Relaxed structures from a DFT study of AlF3 adsorbed on α-cristobalite SiO2(101) with 4.9 single silanols per nm²

They can include metastable forms and reference structures, such as a clean host or a free molecule. Learned potentials proposed many of the starting structures, and made any amorphous part.

A slab (AlF3H16O64Si32), relaxed in r2SCAN+rVV10 with the first 40 atoms held:
116
Lattice="12.8567 0 0 -2.0524 12.6918 0 0 0 25" pbc="T T F"
H 7.08 2.814 5
H 3.353 5.987 5
H -0.375 9.16 5
H 8.755 12.333 5
H 1.73 0.184 5.474
H 10.859 3.357 5.474
H 7.132 6.53 5.474
H 3.405 9.703 5.474
O 5.86 1.102 6.332
O 2.133 4.275 6.332
O 11.262 7.448 6.332
O 7.535 10.621 6.332
Si 6.589 2.542 6.355
Si 2.862 5.715 6.355
Si -0.866 8.888 6.355
Si 8.264 12.061 6.355
Si 2.254 0.294 6.843
O 9.267 0.518 6.773
Si 11.383 3.467 6.843
O 5.539 3.691 6.773
Si 7.656 6.64 6.843
O 1.812 6.864 6.773
Si 3.929 9.813 6.843
O 10.941 10.037 6.773
O 0 2.816 6.898
O 9.129 5.989 6.898
O 5.402 9.162 6.898
O 1.675 12.335 6.898
Si 5.232 0.017 7.345
O 2.383 1.84 7.29
Si 1.505 3.19 7.345
O 11.512 5.013 7.29
Si 10.634 6.363 7.345
O 7.785 8.186 7.29
Si 6.907 9.536 7.345
O 4.058 11.358 7.29
O 7.806 2.577 7.414
O 4.078 5.75 7.414
O 0.351 8.923 7.414
O 9.48 12.096 7.414
Si 9.109 1.72 7.848
Si 5.378 4.89 7.848
Si 1.653 8.066 7.849
O 10.407 2.68 7.861
O 6.675 5.853 7.865
O 2.955 9.021 7.865
Si 10.775 11.235 7.855
O -0.775 12.188 7.864
O 5.257 0.631 8.838
O 1.512 3.83 8.828
O 10.662 7.019 8.816
O 6.893 10.199 8.815
O 8.942 1.139 9.341
O 5.195 4.302 9.342
O 1.491 7.479 9.346
O 10.551 10.647 9.344
O 9.18 5.372 10.213
Si 4.602 0.425 10.297
O 0.126 2.154 10.289
Si 0.874 3.589 10.291
Si 9.984 6.775 10.254
O 5.501 8.582 10.326
Si 6.267 10.021 10.283
O 1.713 11.729 10.304
O 3.612 1.665 10.603
O -0.151 4.789 10.643
O 8.967 7.985 10.584
O 5.249 11.207 10.65
Si 9.442 1.384 10.864
Si 5.7 4.503 10.866
Si 1.944 7.708 10.882
Si 11.072 10.83 10.869
O -0.314 10.19 11.03
O 10.897 0.741 11.113
O 7.17 3.9 11.105
O 3.431 7.107 11.149
O 9.588 2.96 11.191
O 5.829 6.092 11.194
O 2.081 9.272 11.244
O -1.648 12.391 11.246
Si 8.714 4.303 11.346
Si 4.98 7.437 11.318
O 5.75 0.439 11.433
Si 12.446 1.088 11.397
O 2.057 3.642 11.395
O 11.138 6.773 11.384
O 7.47 10.039 11.353
Si 1.203 10.626 11.376
Si 8.734 9.111 11.725
O 8.363 0.677 11.821
Si 3.372 2.776 11.758
O 4.649 3.772 11.844
Si -0.384 5.941 11.763
O 0.889 6.935 11.818
Si 5.067 12.343 11.816
O 10.05 10.039 11.855
O 8.917 4.975 12.814
O -0.209 1.705 12.882
O 5.271 8.02 12.887
O 1.373 11.255 12.86
H 6.224 8.169 13.097
O 8.222 8.38 13.099
H 0.691 1.703 13.231
O 3.021 2.066 13.177
H 9.795 4.887 13.207
O -0.738 5.309 13.215
O 5.018 11.715 13.29
H 3.519 1.283 13.433
H 8.667 7.576 13.39
H 1.856 10.706 13.494
H 4.332 11.088 13.56
H -0.084 4.77 13.665
F 3.36 9.706 14.08
F 3.038 6.981 14.153
Al 4.113 8.216 14.342
F 5.173 8.226 15.597

A slab (AlF3H16O64Si32), relaxed in r2SCAN+rVV10 with the first 40 atoms held:
116
Lattice="12.8567 0 0 -2.0524 12.6918 0 0 0 25" pbc="T T F"
H 7.08 2.814 5
H 3.353 5.987 5
H -0.375 9.16 5
H 8.755 12.333 5
H 1.73 0.184 5.474
H 10.859 3.357 5.474
H 7.132 6.53 5.474
H 3.405 9.703 5.474
O 5.86 1.102 6.332
O 2.133 4.275 6.332
O 11.262 7.448 6.332
O 7.535 10.621 6.332
Si 6.589 2.542 6.355
Si 2.862 5.715 6.355
Si -0.866 8.888 6.355
Si 8.264 12.061 6.355
Si 2.254 0.294 6.843
O 9.267 0.518 6.773
Si 11.383 3.467 6.843
O 5.539 3.691 6.773
Si 7.656 6.64 6.843
O 1.812 6.864 6.773
Si 3.929 9.813 6.843
O 10.941 10.037 6.773
O 0 2.816 6.898
O 9.129 5.989 6.898
O 5.402 9.162 6.898
O 1.675 12.335 6.898
Si 5.232 0.017 7.345
O 2.383 1.84 7.29
Si 1.505 3.19 7.345
O 11.512 5.013 7.29
Si 10.634 6.363 7.345
O 7.785 8.186 7.29
Si 6.907 9.536 7.345
O 4.058 11.358 7.29
O 7.806 2.577 7.414
O 4.078 5.75 7.414
O 0.351 8.923 7.414
O 9.48 12.096 7.414
Si 1.651 8.063 7.846
Si 9.102 1.717 7.856
O 10.407 2.67 7.864
Si 5.38 4.894 7.851
O 6.679 5.852 7.861
O 2.948 9.026 7.864
Si 10.783 11.235 7.854
O -0.775 12.195 7.863
O 5.204 0.68 8.818
O 1.513 3.823 8.826
O 10.645 7.011 8.824
O 6.942 10.199 8.812
O 1.472 7.467 9.336
O 10.653 10.616 9.345
O 8.877 1.147 9.352
O 5.208 4.327 9.351
O 5.427 8.586 10.214
Si 6.243 9.983 10.241
Si 4.55 0.536 10.279
O -0.011 2.286 10.322
Si 0.841 3.659 10.283
O 9.213 5.375 10.283
Si 9.982 6.799 10.277
O 1.682 11.816 10.325
O 5.233 11.21 10.535
O 3.574 1.754 10.647
O -0.135 4.918 10.564
O 8.968 8.018 10.598
Si 9.374 1.353 10.884
Si 5.686 4.594 10.878
Si 1.949 7.72 10.86
Si 11.057 10.914 10.888
O 10.84 0.729 11.081
O 3.417 7.13 11.147
O 2.069 9.317 11.128
O -1.679 12.494 11.125
O 7.142 3.965 11.152
O 5.824 6.174 11.193
O 9.496 2.919 11.252
O -0.328 10.326 11.274
Si 1.23 10.66 11.341
O 5.743 0.518 11.368
Si 12.375 1.148 11.381
O 2.006 3.706 11.398
Si 8.695 4.313 11.403
O 11.145 6.854 11.403
Si 4.966 7.526 11.356
O 7.387 9.993 11.382
Si -0.38 6 11.745
Si 8.72 9.145 11.74
Si 4.984 12.305 11.7
Si 3.339 2.884 11.808
O 4.612 3.884 11.844
O 0.882 7.014 11.841
O 9.983 10.155 11.825
O 8.329 0.566 11.854
O 5.199 8.21 12.816
O -0.256 1.703 12.88
O 8.93 4.955 12.877
O 1.677 11.199 12.883
H 2.663 11.278 12.995
O 4.493 11.509 13.053
O 3.025 2.261 13.246
H 9.828 4.897 13.228
O -0.718 5.267 13.154
H 6.095 8.149 13.175
O 8.357 8.447 13.162
H 4.942 10.689 13.291
H 0.336 1.165 13.428
H -0.176 4.522 13.435
H 8.857 7.676 13.444
H 3.623 1.748 13.809
F -0.671 12.341 13.882
Al 0.808 11.799 14.425
F 3.918 0.332 14.839
F 0.758 10.514 15.445

A slab (AlF3H16O64Si32), relaxed in r2SCAN+rVV10 with the first 40 atoms held:
116
Lattice="12.8567 0 0 -2.0524 12.6918 0 0 0 25" pbc="T T F"
H 7.08 2.814 5
H 3.353 5.987 5
H -0.375 9.16 5
H 8.755 12.333 5
H 1.73 0.184 5.474
H 10.859 3.357 5.474
H 7.132 6.53 5.474
H 3.405 9.703 5.474
O 5.86 1.102 6.332
O 2.133 4.275 6.332
O 11.262 7.448 6.332
O 7.535 10.621 6.332
Si 6.589 2.542 6.355
Si 2.862 5.715 6.355
Si -0.866 8.888 6.355
Si 8.264 12.061 6.355
Si 2.254 0.294 6.843
O 9.267 0.518 6.773
Si 11.383 3.467 6.843
O 5.539 3.691 6.773
Si 7.656 6.64 6.843
O 1.812 6.864 6.773
Si 3.929 9.813 6.843
O 10.941 10.037 6.773
O 0 2.816 6.898
O 9.129 5.989 6.898
O 5.402 9.162 6.898
O 1.675 12.335 6.898
Si 5.232 0.017 7.345
O 2.383 1.84 7.29
Si 1.505 3.19 7.345
O 11.512 5.013 7.29
Si 10.634 6.363 7.345
O 7.785 8.186 7.29
Si 6.907 9.536 7.345
O 4.058 11.358 7.29
O 7.806 2.577 7.414
O 4.078 5.75 7.414
O 0.351 8.923 7.414
O 9.48 12.096 7.414
Si 5.379 4.889 7.848
Si 1.644 8.065 7.842
Si 9.109 1.719 7.85
O 10.406 2.68 7.86
O 6.673 5.857 7.866
O 2.958 9.007 7.87
Si 10.782 11.238 7.852
O -0.773 12.193 7.862
O 5.266 0.648 8.826
O 1.556 3.849 8.815
O 10.653 7.025 8.818
O 6.876 10.132 8.85
O 8.954 1.132 9.342
O 5.21 4.297 9.344
O 1.387 7.472 9.321
O 10.601 10.66 9.348
O 0.178 2.131 10.214
O 9.213 5.375 10.233
Si 4.671 0.409 10.306
Si 0.92 3.566 10.266
Si 10.022 6.774 10.278
O 1.892 11.658 10.338
Si 6.33 10.01 10.36
O 5.527 8.592 10.517
O 3.61 1.589 10.627
O -0.128 4.741 10.621
O 9.023 7.976 10.678
O 5.336 11.214 10.725
Si 1.93 7.637 10.829
Si 9.496 1.379 10.852
Si 5.727 4.46 10.868
O 3.412 6.964 10.898
Si -1.678 10.853 10.853
O -0.206 10.219 10.996
O 10.961 0.737 11.067
O 7.208 3.881 11.091
O 9.643 2.957 11.167
O 5.827 6.048 11.237
O 2.145 9.175 11.243
O -1.558 12.415 11.24
Si 12.506 1.093 11.348
Si 8.751 4.287 11.348
Si 4.908 7.344 11.275
O 5.858 0.534 11.387
O 2.089 3.603 11.384
O 11.208 6.76 11.378
O 7.574 10.048 11.382
Si 1.323 10.568 11.399
Si 3.393 2.723 11.762
O 4.684 3.703 11.835
Si -0.353 5.873 11.757
O 0.944 6.845 11.831
Si 8.853 9.148 11.785
O 10.169 10.076 11.849
Si 5.114 12.387 11.85
O 8.457 0.674 11.851
O -0.15 1.776 12.812
O 8.944 4.926 12.829
F 4.855 7.749 12.874
O 1.475 11.148 12.896
H 0.735 1.699 13.194
O 3.029 2.049 13.194
H 9.833 4.87 13.202
O -0.718 5.185 13.182
O 8.49 8.539 13.25
O 4.814 11.823 13.309
H -0.299 4.347 13.401
H 3.553 1.302 13.499
H 8.899 7.714 13.527
H 2.088 10.676 13.484
H 5.405 11.156 13.736
F 3.207 9.39 14.268
H 6.901 9.461 14.27
O 5.992 9.754 14.396
Al 4.685 8.666 14.507
F 4.719 7.39 15.538
